Relaxed structures: amorphous Y59Sr27La14 oxide

A learned potential made each cell by melting and quenching, and DFT then relaxed it at 0 K.

A cell of the glass, with its volume free (La6O56Sr11Y24), relaxed in r2SCAN+rVV10:
97
Lattice="11.6698 0 0 0 11.6698 0 0 0 11.6698" pbc="T T T"
O 11.141 7.42 0.038
O 10.883 1.698 0.189
O 11.398 10.418 0.219
Y 5.622 5.532 0.601
Y 0.264 3.79 0.834
Y 8.933 2.392 0.935
Sr 1.198 0.549 0.977
O 7.933 7.504 0.989
Y 4.384 8.615 1.064
Y 8.834 5.524 1.21
Sr 6.846 11.049 1.153
La 9.76 8.958 1.355
O 2.156 2.832 1.481
Sr 1.305 7.366 1.741
O 4.845 0.807 1.794
O 7.01 4.331 1.99
O 10.11 3.671 2.235
O 4.068 6.405 2.154
O 8.132 1.148 2.434
O 0.789 5.18 2.549
O 5.559 9.692 2.631
O 2.81 9.212 2.75
O 11.297 8.548 2.921
Sr 6.075 2.16 3.284
La 2.689 4.209 3.254
O 9.136 6.107 3.322
Y 3.821 11.231 3.259
O 1.702 0.264 3.393
O 8.602 9.954 3.35
Y 9.017 0.227 4.102
Y 10.653 4.575 4.131
La 7.077 5.405 4.308
Sr 0.848 9.925 4.314
La 3.711 7.696 4.418
Y 6.684 9.586 4.499
O 3.812 1.603 4.698
Sr 9.834 8.001 4.742
O 1.032 3.633 4.945
O 5.938 7.456 4.902
O 7.071 0.302 5.11
O 5.892 3.647 5.1
O 10.775 0.919 5.202
Y 1.485 1.473 5.249
O 3.317 5.424 5.201
O 4.597 10.203 5.178
O 8.814 4.188 5.416
O 1.723 7.976 5.666
O 10.79 6.081 5.847
O 7.919 8.701 6.217
O 10.721 9.539 6.41
La 4.863 0.433 6.455
Sr 7.652 2.43 6.494
Y 4.119 3.643 6.516
La 1.295 5.764 6.564
O 1.376 11.195 6.611
Y 10.85 0.005 7.186
O 2.723 1.972 7.185
Y 6.083 7.641 7.168
Y 9.255 5.35 7.331
Y 1.026 9.041 7.447
O 6.846 5.705 7.514
O 5.632 2.635 7.825
O 2.814 4.636 8.021
Y 9.062 9.189 8.031
O 4.124 7.682 8.053
O 11.224 4.505 8.293
O 8.904 11.541 8.255
O 8.358 3.633 8.374
O 4.474 11.285 8.525
Y 2.266 0.297 8.619
O 0.088 1.393 8.585
O 0.862 7.295 8.846
O 6.748 9.001 8.806
O 9.259 7.104 8.916
Y 1.451 3.245 8.994
O 11.085 10.032 9.01
Y 6.476 4.295 9.165
O 2.177 9.886 9.165
Sr 6.784 11.411 9.539
Sr 9.986 2.714 9.591
Y 4.268 9.263 9.557
Sr 3.128 6.189 9.883
Y 11.068 6.004 9.989
O 2.222 1.583 10.348
Y 7.461 7.714 10.533
Y 10.02 11.408 10.487
Y 0.722 8.961 10.552
O 1.17 4.699 10.674
O 4.782 4.286 10.774
O 7.386 5.455 10.908
O 8.561 9.85 10.933
O 8.197 1.163 10.957
O 5.277 7.352 11.052
O 10.041 4.45 11.327
O 5.227 10.169 11.321
O 2.629 8.294 11.41
Sr 4.005 2.204 11.654

A cell of the glass, with its volume free (La6O60Sr12Y26), relaxed in r2SCAN+rVV10:
104
Lattice="11.9027 0 0 0 11.9027 0 0 0 11.9027" pbc="T T T"
Y 6.355 7.751 0.041
O 0.349 2.325 0.056
O 1.66 11.332 0.248
O 4.755 11.753 0.285
O 10.609 7.614 0.547
O 7.423 9.549 0.639
O 1.695 5.35 0.732
O 4.516 8.8 0.745
O 10.716 4.777 0.753
O 1.619 8.106 1.125
Sr 9.235 2.653 1.165
O 7.671 6.563 1.308
O 10.225 10.558 1.345
Y 6.172 4.568 1.353
O 4.447 6.126 1.543
O 2.58 2.595 1.895
Y 9.157 8.656 1.852
Y 0.04 6.324 1.963
O 7.457 0.671 2.108
La 6.003 10.671 2.116
Y 0.42 2.404 2.248
Sr 0.683 10.335 2.243
Y 2.986 4.626 2.44
Y 3.462 8.082 2.602
O 7.704 3.635 2.659
O 10.361 1.712 3.137
O 5.005 3.563 3.067
O 0.44 4.41 3.18
Y 9.266 11.59 3.226
O 10.364 7.369 3.323
O 1.296 0.697 3.354
O 8.054 9.715 3.454
Sr 8.776 5.505 3.637
Y 6.635 1.984 3.706
O 2.389 6.456 3.704
O 5.03 0.305 3.755
Y 3.27 1.65 3.762
O 5.055 9.061 3.873
O 2.356 9.638 4.021
O 10.902 10.41 4.286
O 2.868 3.619 4.689
O 8.195 0.848 4.996
Y 1.141 4.883 5.184
Sr 6.971 8.343 5.184
Y 4.222 10.647 5.24
Y 9.867 2.293 5.286
O 6.93 5.882 5.302
Y 10.674 8.435 5.271
La 4.82 4.747 5.378
La 0.803 11.538 5.403
O 9.583 4.457 5.635
O 2.986 0.533 5.691
La 2.018 7.963 5.677
O 6.258 2.886 5.801
O 0.042 6.699 5.837
O 11.278 1.153 6.335
O 2.911 5.932 6.538
O 9.113 8.37 6.715
O 0.338 9.427 6.694
Y 7.711 4.319 6.768
O 5.308 11.63 6.947
O 3.284 9.335 7.049
Y 7.088 1.028 7.105
O 0.823 3.89 7.094
O 8.782 2.438 7.258
O 6.138 8.205 7.538
Sr 10.223 10.899 7.733
Sr 10.92 5.43 7.792
O 1.369 11.895 7.841
Y 3.429 0.673 7.88
O 4.978 4.69 7.902
Y 0.291 1.962 8.188
Y 2.742 4.31 8.166
Sr 4.18 7.174 8.35
Y 7.943 7.485 8.297
Y 1.628 9.901 8.543
O 7.919 11.318 8.52
O 8.182 5.33 8.685
Sr 5.779 10.224 8.725
O 2.501 2.315 9.007
O 6.557 2.233 9.08
O 10.719 0.761 9.193
O 11.074 3.578 9.397
O 3.541 11.044 9.438
La 9.069 2.328 9.587
O 11.512 9.822 9.802
Y 6.004 4.263 9.873
O 2.297 5.337 9.93
O 11.302 6.355 10.078
O 2.414 8.389 10.175
O 7.974 8.038 10.338
O 5.224 6.435 10.515
Sr 8.845 10.436 10.852
Y 0.404 4.374 11.035
Y 0.221 8.148 10.992
La 9.244 5.944 11.269
Sr 11.429 0.122 11.352
O 8.872 0.93 11.379
O 7.735 4.006 11.444
Y 3.164 6.601 11.536
Y 3.309 10.256 11.482
Sr 6.467 1.364 11.58
Sr 2.948 1.734 11.633
O 5.021 3.419 11.676

A cell of the glass, with its volume free (La6O56Sr11Y24), relaxed in r2SCAN+rVV10:
97
Lattice="11.7309 0 0 0 11.7309 0 0 0 11.7309" pbc="T T T"
La 6.698 10.578 0.007
Y 10.643 4.309 0.09
O 2.964 1.14 0.243
O 11.208 1.581 0.191
Y 11.179 11.1 0.314
Sr 7.021 5.42 0.502
O 4.244 9.513 0.466
O 1.493 10.266 0.602
O 5.02 6.598 0.666
O 5.658 3.406 0.797
O 8.906 11.18 0.794
O 1.073 3.827 0.932
Sr 3.388 4.735 0.918
Y 0.864 8.077 0.867
Sr 8.56 1.869 1.161
O 10.692 9.096 1.257
O 5.701 0.314 1.447
Y 0.242 2.244 2.236
O 10.242 3.629 2.215
La 3.249 11.297 2.169
Sr 4.215 7.964 2.428
O 7.519 4.739 2.792
O 1.659 7.386 2.754
Y 9.665 10.174 2.801
Sr 0.079 5.462 2.944
O 10.677 0.542 3.105
Y 5.948 3.198 3.056
O 1.814 1.122 3.175
O 3.83 4.021 3.339
O 7.649 9.743 3.298
O 7.599 1.764 3.576
Y 6.452 11.632 3.575
O 4.835 10.027 3.778
O 2.059 10.278 3.91
O 5.809 6.965 4.124
O 4.685 1.221 4.208
O 0.653 3.464 4.329
Sr 9.616 2.82 4.48
O 10.963 9.721 4.548
Y 2.823 2.41 4.554
Y 7.638 5.631 4.723
Y 1.092 8.376 4.698
Y 0.439 11.642 4.701
O 11.487 6.609 5.036
Y 6.445 8.864 4.998
La 4.329 5.506 5.13
O 6.23 4.049 5.191
Y 3.673 10.831 5.555
O 2.439 6.767 5.767
O 6.977 11.091 5.766
O 9.37 4.85 5.907
O 2.17 0.804 6.05
O 7.965 7.632 6.107
La 0.993 4.98 6.229
Sr 6.479 1.838 6.318
Sr 9.243 10.333 6.425
O 2.029 9.505 6.453
O 4.934 9.181 6.618
O 11.018 0.159 6.654
O 3.176 3.655 6.689
Y 10.086 7.019 6.756
O 4.659 0.358 7.159
O 5.052 6.249 7.194
Y 3.309 7.965 7.471
O 10.78 8.873 7.651
Y 3.208 1.667 7.881
O 0.003 5.847 7.997
La 0.663 10.606 8.031
O 8.205 2.389 8.056
Y 6.847 6.909 8.287
La 5.99 10.523 8.282
Sr 9.785 4.32 8.438
Y 4.274 4.68 8.666
O 8.943 6.591 8.659
O 8.222 10.397 8.848
O 3.052 6.45 9.032
O 4.992 2.558 9.103
O 1.906 0.692 9.336
O 2.888 9.271 9.268
Sr 9.332 0.649 9.452
O 6.238 5.187 9.559
O 6.031 8.406 9.62
Y 7.088 3.102 9.706
Sr 9.751 8.609 9.82
O 11.627 3.765 9.946
Y 1.207 5.685 10.002
O 11.078 10.663 10.013
O 2.735 3.943 10.172
O 5.023 11.407 10.283
Y 2.946 10.834 10.7
Y 1.368 2.344 10.819
Y 4.162 7.737 10.763
O 7.243 1.208 10.85
O 8.69 3.855 11.024
Y 5.002 1.655 11.384
O 11.298 6.391 11.576
O 2.313 6.837 11.589

A cell of the glass, with its volume free (La6O60Sr12Y26), relaxed in r2SCAN+rVV10:
104
Lattice="12.0347 0 0 0 12.0347 0 0 0 12.0347" pbc="T T T"
Y 10.791 2.432 0.196
La 2.286 9.093 0.157
O 5.174 4.737 0.285
O 0.304 8.045 0.565
Sr 6.606 10.583 1.005
Y 5.403 6.922 1.052
Y 2.003 0.408 1.244
Sr 7.324 3.641 1.24
Y 8.968 7.118 1.201
O 11.748 0.666 1.326
Sr 0.526 5.45 1.405
O 4.326 11.55 1.372
Y 3.859 3.366 1.498
O 8.906 11.18 1.804
O 3.826 8.295 1.858
O 9.47 2.457 2.022
O 7.14 8.223 1.97
O 1.879 10.403 2.134
O 2.677 4.762 2.599
O 2.765 1.792 2.739
O 5.611 2.882 2.68
O 8.431 5.334 2.661
Y 10.228 0.562 2.893
Sr 0.077 9.082 2.911
O 5.431 6.092 3.1
Y 3.922 10.152 3.052
O 0.926 6.925 3.343
O 9.737 7.877 3.257
O 11.566 4.383 3.448
O 6.169 10.779 3.404
Y 8.574 9.821 3.52
Y 9.593 3.747 3.788
La 3.201 6.779 3.757
Sr 4.783 1.054 3.899
Y 7.321 6.806 3.896
O 10.743 10.743 3.985
Sr 1.686 3.193 4.305
La 11.303 6.44 4.71
O 9.94 1.79 4.781
Sr 5.3 4.146 4.792
O 4.386 8.693 4.803
O 3.673 11.352 5.176
O 7.407 8.543 5.281
O 1.086 9.169 5.377
O 8.342 10.973 5.363
Y 6.063 10.388 5.518
Y 0.121 11.144 5.639
O 0.786 1.238 5.709
O 6.925 5.702 5.743
O 3.784 2.464 5.881
O 9.825 4.797 5.876
O 3.667 5.806 5.892
Y 8.263 1.003 6.027
O 7.096 2.882 6.069
Y 3.045 9.592 6.329
Sr 5.514 7.322 6.626
O 6.32 0.205 6.725
O 0.468 4.84 6.685
O 10.923 7.658 6.74
La 11.373 2.61 6.909
La 9.172 9.283 6.918
Y 2.716 0.877 6.96
Y 8.004 4.469 7.099
O 11.035 10.507 7.318
O 5.033 9.669 7.522
O 1.677 10.932 7.461
O 9.517 1.439 7.664
La 2.344 5.657 7.723
Y 10.827 5.829 7.911
Y 0.463 8.822 7.942
Sr 5.421 2.439 7.981
O 2.685 8.044 7.995
O 1.172 2.022 8.513
O 4.083 0.59 8.678
O 9.761 4.054 8.699
O 7.918 9.9 8.666
Y 6.176 11.289 8.68
O 5.894 7.225 9.032
O 6.909 4.317 9.106
O 0.34 6.735 9.079
O 9.289 6.987 9.207
O 3.555 4.352 9.313
Sr 0.423 11.817 9.416
Y 4.345 8.613 9.462
Y 8.772 1.844 9.669
O 6.796 1.004 9.824
O 11.913 9.497 9.959
Y 7.658 8.311 10.127
Y 2.029 3.025 10.274
Y 5.287 5.411 10.259
Y 8.755 5.102 10.434
O 5.724 9.95 10.587
O 10.439 0.857 10.697
Y 11.144 7.627 10.781
Sr 4.366 0.251 11.038
O 4.058 7.296 11.181
O 2.074 11.237 11.314
O 8.855 3.178 11.388
O 7.277 6.452 11.588
O 9.261 8.717 11.642
O 0.519 3.59 11.684
O 3.081 2.051 11.86
O 10.253 5.89 11.937
Sr 10.503 10.818 11.934

A cell of the glass, with its volume free (La6O60Sr12Y26), relaxed in r2SCAN+rVV10:
104
Lattice="12.054 0 0 0 12.054 0 0 0 12.054" pbc="T T T"
Y 8.863 8.281 0.01
O 4.829 0.797 0.399
O 0.738 4.754 0.358
O 3.645 6.359 0.354
O 0.511 8.443 0.413
O 9.603 10.291 0.722
O 8.274 2.186 0.808
O 0.199 0.322 0.907
Y 11.919 2.639 0.87
O 3.296 9.991 0.945
Y 6.12 2.588 1.004
Y 11.521 6.487 1.015
Y 2.8 4.502 1.121
O 6.476 10.025 1.192
Sr 2.69 0.313 1.369
O 9.968 4.824 1.514
O 6.251 4.716 1.745
O 1.89 2.543 1.796
O 9.426 7.622 2.028
Y 8.128 5.835 2.156
Y 1.424 8.902 2.346
O 10.985 2.323 2.703
Y 4.73 9.885 2.724
Y 11.432 0.141 3.019
O 0.55 6.923 2.991
Sr 8.358 9.91 2.951
O 6.176 2.046 3.113
Sr 8.602 2.305 3.234
O 3.28 4.53 3.246
O 3.656 11.677 3.459
O 3.189 8.601 3.588
O 0.27 10.197 3.567
Sr 10.879 4.507 3.9
O 9.436 11.948 3.889
Y 2.281 2.69 3.965
O 8.279 4.942 4.097
O 6.238 10.426 4.246
Sr 5.606 4.142 4.279
O 0.829 0.959 4.383
La 2.684 6.489 4.354
La 5.414 0.631 4.747
Sr 10.8 8.009 5.106
O 0.904 3.871 5.201
O 8.436 8.64 5.153
Sr 2.042 11.068 5.182
O 3.999 2.502 5.338
O 4.733 6.208 5.413
O 10.012 2.536 5.505
Sr 7.168 6.627 5.647
Y 9.224 0.495 5.947
O 7.278 1.253 5.96
Y 0.033 1.988 6.2
O 10.494 5.713 6.165
O 1.397 7.149 6.224
Y 6.937 9.852 6.226
O 7.039 4.583 6.785
O 1.921 1.111 6.933
Y 9.168 4.085 6.862
Y 0.491 5.27 6.957
O 5.392 11.328 7.091
O 11.027 0.359 7.442
Y 3.336 2.66 7.449
O 5.863 8.347 7.394
O 8.342 11.099 7.445
O 10.878 8.595 7.483
O 2.251 10.289 7.463
La 4.106 6.388 7.678
O 2.521 4.619 7.786
O 11.52 3.364 7.92
Y 1.031 8.472 8.022
Y 6.779 0.654 8.16
Y 4.256 9.914 8.433
O 5.258 2.339 8.534
O 8.446 2.345 8.461
Y 10.124 10.361 8.568
O 3.013 8.008 8.82
Y 6.739 4.026 8.855
O 0.263 6.393 8.885
La 1.523 12.004 8.874
O 8.812 5.262 8.98
Y 10.243 6.95 9.089
Y 10.388 1.785 9.152
O 5.496 5.749 9.448
Sr 6.854 7.755 9.523
O 0.206 10.03 9.514
O 2.404 2.125 9.571
O 9.101 8.81 9.843
Sr 1.008 4.198 9.949
O 3.522 11.512 9.977
O 6.401 0.072 10.233
O 10.176 11.926 10.221
O 5.118 9.08 10.306
Y 4.345 1.67 10.48
O 10.981 2.946 10.891
O 6.857 3.732 11.033
O 10.236 6.663 11.28
Sr 2.844 8.21 11.261
La 9.064 4.29 11.404
Y 5.176 10.766 11.616
Y 5.526 5.482 11.745
La 11.574 10.526 11.718
Sr 8.305 0.058 11.796
O 4.243 3.507 11.867
O 7.406 6.666 11.999

A cell of the glass, with its volume free (La6O56Sr11Y24), relaxed in r2SCAN+rVV10:
97
Lattice="11.6825 0 0 0 11.6825 0 0 0 11.6825" pbc="T T T"
Y 9.685 4.609 0.006
O 6.911 9.17 0.108
La 1.081 6.169 0.245
La 1.781 10.483 0.249
Y 8.899 8.269 0.285
La 10.245 0.433 0.445
Y 6.087 6.948 0.575
O 0.029 4.223 0.656
O 5.647 4.833 1.086
Y 7.502 10.859 1.535
O 3.545 11.502 1.509
Sr 6.995 2.761 1.618
O 1.267 8.545 1.599
O 9.628 10.048 1.777
O 2.68 5.807 1.852
O 8.95 4.139 1.987
Sr 2.369 1.981 2.204
O 8.632 1.012 2.337
O 8.67 7.67 2.411
O 5.227 7.759 2.434
O 0.201 0.577 2.516
Y 10.974 8.386 2.582
Y 3.088 7.912 2.682
O 11.248 6.301 3.201
Sr 10.228 2.529 3.321
Sr 4.772 5.059 3.368
Y 9.068 5.712 3.386
O 6.935 10.378 3.47
O 5.476 2.453 3.555
Y 6.869 8.18 3.845
O 6.915 5.971 3.901
Sr 4.688 11.284 3.914
O 2.554 3.638 4.004
Sr 9.312 11.073 4.12
Y 1.322 5.34 4.171
O 2.868 9.573 4.182
Y 1.198 11.038 4.295
O 11.197 9.357 4.449
O 2.688 0.949 4.485
O 2.868 6.768 4.561
O 8.957 4.209 4.989
Y 4.077 2.605 5.286
Sr 7.224 2.167 5.427
O 9.573 1.467 5.531
O 5.549 8.727 5.559
O 8.511 7.414 5.696
O 5.457 4.315 5.86
Y 7.333 5.452 5.98
Y 3.479 8.384 5.962
O 5.278 0.874 6.06
O 0.368 4.609 6.065
O 0.503 11.553 6.219
Sr 1.272 2.138 6.3
O 8.777 10.14 6.292
Y 10.327 8.608 6.354
La 10.063 3.597 7.062
Y 7.133 8.745 7.143
Y 9.937 0.168 7.331
O 3.05 3.778 7.293
O 3.034 9.905 7.491
O 6.44 6.663 7.645
O 7.91 4.008 7.677
Y 4.687 5.283 7.73
O 3.186 6.939 7.736
Y 4.596 11.559 7.828
O 11.117 7.257 7.922
O 2.645 1.052 8.013
O 11.059 10.077 8.025
O 11.249 1.862 8.055
La 1.104 5.641 8.074
Y 1.339 11.04 8.371
O 8.203 0.466 8.619
O 5.836 9.837 8.603
O 8.558 8.58 8.947
Sr 8.547 6.173 8.973
Y 3.409 2.707 9.201
O 5.123 1.328 9.339
O 10.619 4.685 9.277
La 3.772 8.57 9.477
Sr 7.291 2.44 9.553
O 5.018 4.216 9.579
Y 10.899 8.703 9.616
Y 7.597 10.486 9.853
O 1.401 8.936 10.026
O 2.043 4.633 10.067
Sr 0.157 2.765 10.232
O 3.457 10.771 10.295
O 0.514 0.296 10.763
O 9.58 10.203 10.863
O 4.251 6.939 11.116
O 9.365 2.515 11.189
O 8.044 6.26 11.333
Y 4.617 0.562 11.39
Y 3.968 4.694 11.468
O 10.764 7.264 11.511
O 6.795 0.526 11.636
O 3.499 2.47 11.558
